Relaxed structures from a DFT study of SiN adsorbed on Al/Ir-terminated IrAl(110)

They can include metastable forms and reference structures, such as a clean host or a free molecule. Learned potentials proposed many of the starting structures, and made any amorphous part.

A slab (Al32Ir32NSi), relaxed in rev-vdW-DF2 with the first 32 atoms held:
66
Lattice="10.4141 0 0 -3.4714 9.8185 0 0 0 22.5" pbc="T T F"
Ir 0.868 1.227 6
Al 3.471 1.227 6
Ir 6.075 1.227 6
Al 8.678 1.227 6
Al 0 3.682 6
Ir 2.603 3.682 6
Al 5.207 3.682 6
Ir 7.81 3.682 6
Ir -0.868 6.136 6
Al 1.736 6.136 6
Ir 4.339 6.136 6
Al 6.943 6.136 6
Al -1.736 8.591 6
Ir 0.868 8.591 6
Al 3.471 8.591 6
Ir 6.075 8.591 6
Al 0 0 8.126
Ir 2.603 0 8.126
Al 5.207 0 8.126
Ir 7.81 0 8.126
Ir -0.868 2.455 8.126
Al 1.736 2.455 8.126
Ir 4.339 2.455 8.126
Al 6.943 2.455 8.126
Al -1.736 4.909 8.126
Ir 0.868 4.909 8.126
Al 3.471 4.909 8.126
Ir 6.075 4.909 8.126
Ir -2.603 7.364 8.126
Al 0 7.364 8.126
Ir 2.603 7.364 8.126
Al 5.207 7.364 8.126
Ir 0.873 1.22 10.193
Al 3.458 1.208 10.245
Ir 6.05 1.239 10.245
Al 0.001 3.691 10.247
Ir 2.6 3.681 10.199
Ir 7.787 3.687 10.225
Ir -0.875 6.135 10.198
Ir 4.357 6.137 10.226
Ir 0.868 8.594 10.197
Ir 6.088 8.581 10.191
Al 8.684 1.225 10.259
Al 5.206 3.697 10.27
Al 6.952 6.14 10.286
Al 1.732 6.15 10.285
Al -1.731 8.586 10.269
Al 3.463 8.6 10.252
Ir 4.417 9.744 12.243
Ir -0.825 2.473 12.251
Ir 4.197 2.567 12.264
Ir 0.82 4.919 12.275
Ir -2.589 7.369 12.289
Ir 2.6 7.45 12.289
Ir -0.839 9.811 12.269
Ir 6.031 4.875 12.385
Al 0.036 0.009 12.53
Al 7.075 2.369 12.452
Al 1.702 2.463 12.531
Al 8.655 4.91 12.539
Al 3.361 5.003 12.475
Al 0.017 7.376 12.542
Al 5.235 7.347 12.556
Al 5.255 0.119 12.748
N 5.7 1.77 13.733
Si 5.392 3.433 14.244

A slab (Al32Ir32NSi), relaxed in rev-vdW-DF2 with the first 32 atoms held:
66
Lattice="10.4141 0 0 -3.4714 9.8185 0 0 0 22.5" pbc="T T F"
Ir 0.868 1.227 6
Al 3.471 1.227 6
Ir 6.075 1.227 6
Al 8.678 1.227 6
Al 0 3.682 6
Ir 2.603 3.682 6
Al 5.207 3.682 6
Ir 7.81 3.682 6
Ir -0.868 6.136 6
Al 1.736 6.136 6
Ir 4.339 6.136 6
Al 6.943 6.136 6
Al -1.736 8.591 6
Ir 0.868 8.591 6
Al 3.471 8.591 6
Ir 6.075 8.591 6
Al 0 0 8.126
Ir 2.603 0 8.126
Al 5.207 0 8.126
Ir 7.81 0 8.126
Ir -0.868 2.455 8.126
Al 1.736 2.455 8.126
Ir 4.339 2.455 8.126
Al 6.943 2.455 8.126
Al -1.736 4.909 8.126
Ir 0.868 4.909 8.126
Al 3.471 4.909 8.126
Ir 6.075 4.909 8.126
Ir -2.603 7.364 8.126
Al 0 7.364 8.126
Ir 2.603 7.364 8.126
Al 5.207 7.364 8.126
Ir 6.079 1.223 10.195
Ir 0.852 1.255 10.24
Ir 2.572 3.688 10.241
Al 5.197 3.689 10.233
Ir 7.805 3.669 10.214
Ir -0.858 6.146 10.214
Ir 4.32 6.146 10.193
Al -1.746 8.598 10.232
Ir 0.873 8.589 10.195
Ir 6.06 8.607 10.193
Al 3.479 1.222 10.287
Al 8.671 1.232 10.295
Al -0.01 3.688 10.258
Al 1.728 6.142 10.296
Al 6.927 6.148 10.279
Al 3.464 8.596 10.262
Ir 4.416 2.503 12.262
Ir -0.916 2.593 12.349
Ir 0.719 4.907 12.349
Ir 6.002 4.905 12.264
Ir -2.624 7.435 12.264
Ir 2.605 7.392 12.287
Ir -0.888 9.73 12.262
Ir 4.313 9.807 12.287
Al 5.174 0.023 12.508
Al 10.378 0.052 12.487
Al 3.411 4.926 12.486
Al 8.52 5.023 12.452
Al 5.209 7.363 12.513
Al 1.968 2.29 12.561
Al 6.96 2.465 12.56
Al -0.003 7.344 12.56
N 0.77 3.137 13.66
Si -0.426 3.982 14.539
